Relaxed point defects in GeMgP2 (I-42d)

Each is one defect in a periodic cell, named by the atoms that it adds and removes. Nearby atoms may have rearranged, and its site needn't be the most stable one. Unless it was free, the lattice is the bulk crystal's, which may come from another functional.

Li in place of one Mg atom (Ge12LiMg11P24, charge +1), loosely relaxed in r2SCAN:
48
Lattice="2.8826 -8.6478 -5.3083 2.8826 8.6478 -5.3083 8.6478 -2.8826 5.3083" pbc="T T T"
Ge 5.846 -2.906 -7.961
Mg 8.703 -0.076 -7.904
P 4.292 -4.052 -6.636
P 7.275 -1.674 -6.606
P 4.091 0.801 -5.819
Mg 5.742 -5.706 -5.362
Ge 8.751 -2.938 -5.348
Mg 11.512 0.016 -5.275
Mg 5.728 5.69 -5.26
Li 6.226 -0.081 -5.206
Ge 2.777 2.635 -5.059
P 3.94 -0.901 -4.366
P 7.341 -4.271 -4.052
P 4.19 -7.294 -3.97
P 13.185 -4.358 -3.957
P 9.97 -1.463 -3.953
P 7.469 1.512 -4.009
P 4.147 4.192 -3.944
Ge 3.296 -5.487 -2.998
Mg 5.77 -2.571 -3.001
Ge 8.559 -5.761 -2.747
Ge 8.705 0.04 -2.69
Ge 8.673 5.709 -2.655
Mg 11.56 -2.932 -2.615
Ge 2.698 0.108 -2.589
Mg 5.804 2.81 -2.633
Mg 11.566 2.825 -2.62
P 9.94 -4.449 -1.449
P 4.443 -4.347 -1.42
P 7.163 -1.203 -1.425
P 10.022 -10.285 -1.266
P 7.22 -7.033 -1.35
P 1.441 -1.321 -1.276
P 10.264 1.089 -1.304
P 4.259 1.271 -1.312
P 7.295 4.394 -1.322
Ge 11.46 -5.587 -0.174
Mg 8.579 -2.808 -0.051
Ge 5.859 -5.713 -0.024
Ge 5.714 -0.028 -0.019
Mg 8.771 2.769 -0.022
Ge 11.483 5.731 -0.022
P 10.349 -7.121 1.232
P 7.129 -4.321 1.339
P 4.5 -1.51 1.326
P 6.975 1.465 1.262
P 9.936 -1.373 1.564
Mg 8.436 0.152 2.826

Li in place of one Mg atom (Ge12LiMg11P24, atomic moments summing to 0.5 μB), relaxed in r2SCAN:
48
Lattice="2.8826 -8.6478 -5.3083 2.8826 8.6478 -5.3083 8.6478 -2.8826 5.3083" pbc="T T T"
Ge 5.794 -2.883 -7.934
Mg 8.614 -0.018 -7.911
Ge 5.784 2.878 -7.936
P 4.321 -4.161 -6.636
P 7.179 -1.615 -6.558
P 4.338 1.624 -6.584
Mg 5.762 -5.772 -5.307
Ge 2.891 -2.891 -5.302
Ge 8.662 -2.902 -5.32
Li 5.779 -0.021 -5.33
Mg 11.529 -0.006 -5.299
P 4.154 -1.387 -4.055
P 7.358 1.42 -4.087
P 4.157 -7.212 -3.965
P 7.39 -4.338 -3.99
P 13.163 -4.336 -3.97
P 9.934 -1.459 -3.963
P 4.156 4.325 -3.98
Ge 8.649 -5.784 -2.66
Mg 5.78 -2.843 -2.729
Ge 2.878 0.004 -2.684
Ge 8.632 0.016 -2.697
Mg 5.777 2.841 -2.706
Mg 11.57 -2.906 -2.615
P 4.347 -4.454 -1.351
P 7.192 -1.249 -1.352
P 10.085 1.278 -1.359
P 10.083 -10.265 -1.317
P 7.207 -7.034 -1.324
P 10.081 -4.512 -1.326
P 1.447 -1.264 -1.334
P 4.313 1.274 -1.341
P 7.213 4.47 -1.349
Ge 5.776 -5.749 -0.008
Mg 2.886 -2.876 0
Mg 8.642 -2.867 -0.036
Ge 0.003 -0.002 0.003
Ge 5.745 0.004 -0.009
Ge 11.516 0.019 -0.001
Mg 8.656 2.878 0.003
P 10.259 -7.217 1.338
P 7.044 -4.304 1.317
P 4.482 -1.431 1.344
P 10.238 -1.43 1.311
P 7.034 1.434 1.318
Mg 8.653 -5.752 2.641
Ge 5.764 -2.882 2.649
Mg 8.633 -0.003 2.656

Li in place of one Mg atom (Ge24LiMg23P48, charge -1), relaxed in r2SCAN:
96
Lattice="-8.6478 -8.6478 -5.3083 -8.6478 8.6478 5.3083 -5.7652 5.7652 -10.6166" pbc="T T T"
P -13.15 -1.434 -14.587
Ge -14.434 -0.008 -13.24
P -15.811 -1.286 -11.883
P -12.96 1.271 -11.949
Li -14.413 -2.879 -10.621
Ge -17.286 -0.003 -10.643
Ge -11.539 -0.013 -10.599
Mg -14.408 2.874 -10.618
Mg -8.64 2.889 -10.605
Ge -17.301 5.765 -10.609
Ge -5.763 5.764 -10.602
P -12.816 -1.486 -9.351
P -10.264 -4.335 -9.288
P -16.033 1.443 -9.296
P -10.261 1.448 -9.294
P -18.577 4.34 -9.269
P -12.795 4.326 -9.297
P -7.03 4.322 -9.279
P -16.025 7.214 -9.293
P -10.248 7.198 -9.276
Ge -11.538 -2.862 -7.988
Mg -14.4 -0.039 -8.02
Mg -8.648 0.008 -7.964
Ge -17.295 2.881 -7.967
Ge -11.525 2.885 -7.961
Mg -14.409 5.767 -7.969
Ge -17.294 8.653 -7.958
Ge -11.523 8.656 -7.968
Ge -5.746 2.898 -7.931
Mg -20.219 5.758 -7.912
Mg -8.608 5.78 -7.912
P -12.984 1.604 -6.659
P -12.96 -4.154 -6.644
P -10.084 -1.612 -6.647
P -18.727 1.612 -6.633
P -7.213 1.615 -6.635
P -10.089 4.149 -6.634
P -15.854 4.155 -6.642
P -4.365 4.174 -6.58
P -18.732 7.386 -6.634
P -12.968 7.381 -6.641
P -15.848 9.924 -6.637
P -10.099 9.933 -6.635
Mg -11.53 -5.761 -5.305
Ge -14.41 -2.881 -5.331
Ge -8.651 -2.879 -5.311
Mg -11.533 -0.002 -5.327
Mg -5.769 0.009 -5.307
Ge -14.412 2.878 -5.321
Ge -8.64 2.893 -5.29
Mg -17.306 5.758 -5.309
Mg -11.519 5.769 -5.309
Ge -14.409 8.649 -5.308
Mg -11.534 11.533 -5.289
P -9.911 -4.323 -3.981
P -13.145 -1.441 -3.988
P -7.379 -1.441 -3.977
P -15.683 1.442 -3.984
P -9.925 1.432 -3.987
P -4.141 1.44 -3.986
P -13.143 4.321 -3.987
P -7.356 4.362 -4.046
P -15.685 7.203 -3.987
P -9.911 7.216 -3.986
P -13.152 10.088 -3.972
Mg -11.528 -2.882 -2.659
Ge -14.412 0.001 -2.655
Ge -8.649 0.006 -2.651
Ge -2.877 0.005 -2.652
Mg -17.297 2.885 -2.655
Mg -11.525 2.882 -2.656
Mg -5.771 2.924 -2.71
Ge -8.628 5.746 -2.691
Ge -14.412 5.765 -2.655
Mg -11.52 8.651 -2.661
Mg -5.762 -2.881 -2.649
P -15.851 -1.269 -1.322
P -10.089 -1.268 -1.32
P -4.315 -1.267 -1.324
P -12.972 1.273 -1.327
P -7.189 1.284 -1.348
P -1.435 1.27 -1.322
P -15.849 4.494 -1.323
P -10.084 4.501 -1.338
P -12.973 7.042 -1.331
P -7.209 7.033 -1.344
Ge -5.76 0.009 -0.003
Mg -14.417 2.878 0.014
Mg -8.643 2.885 -0.017
Ge -11.526 5.766 -0.01
Mg -8.641 8.639 -0.011
Ge -11.542 11.541 -0.025
P -12.794 4.329 1.323
P -7.03 4.325 1.313
P -10.258 7.204 1.327
Mg -8.638 5.766 2.65
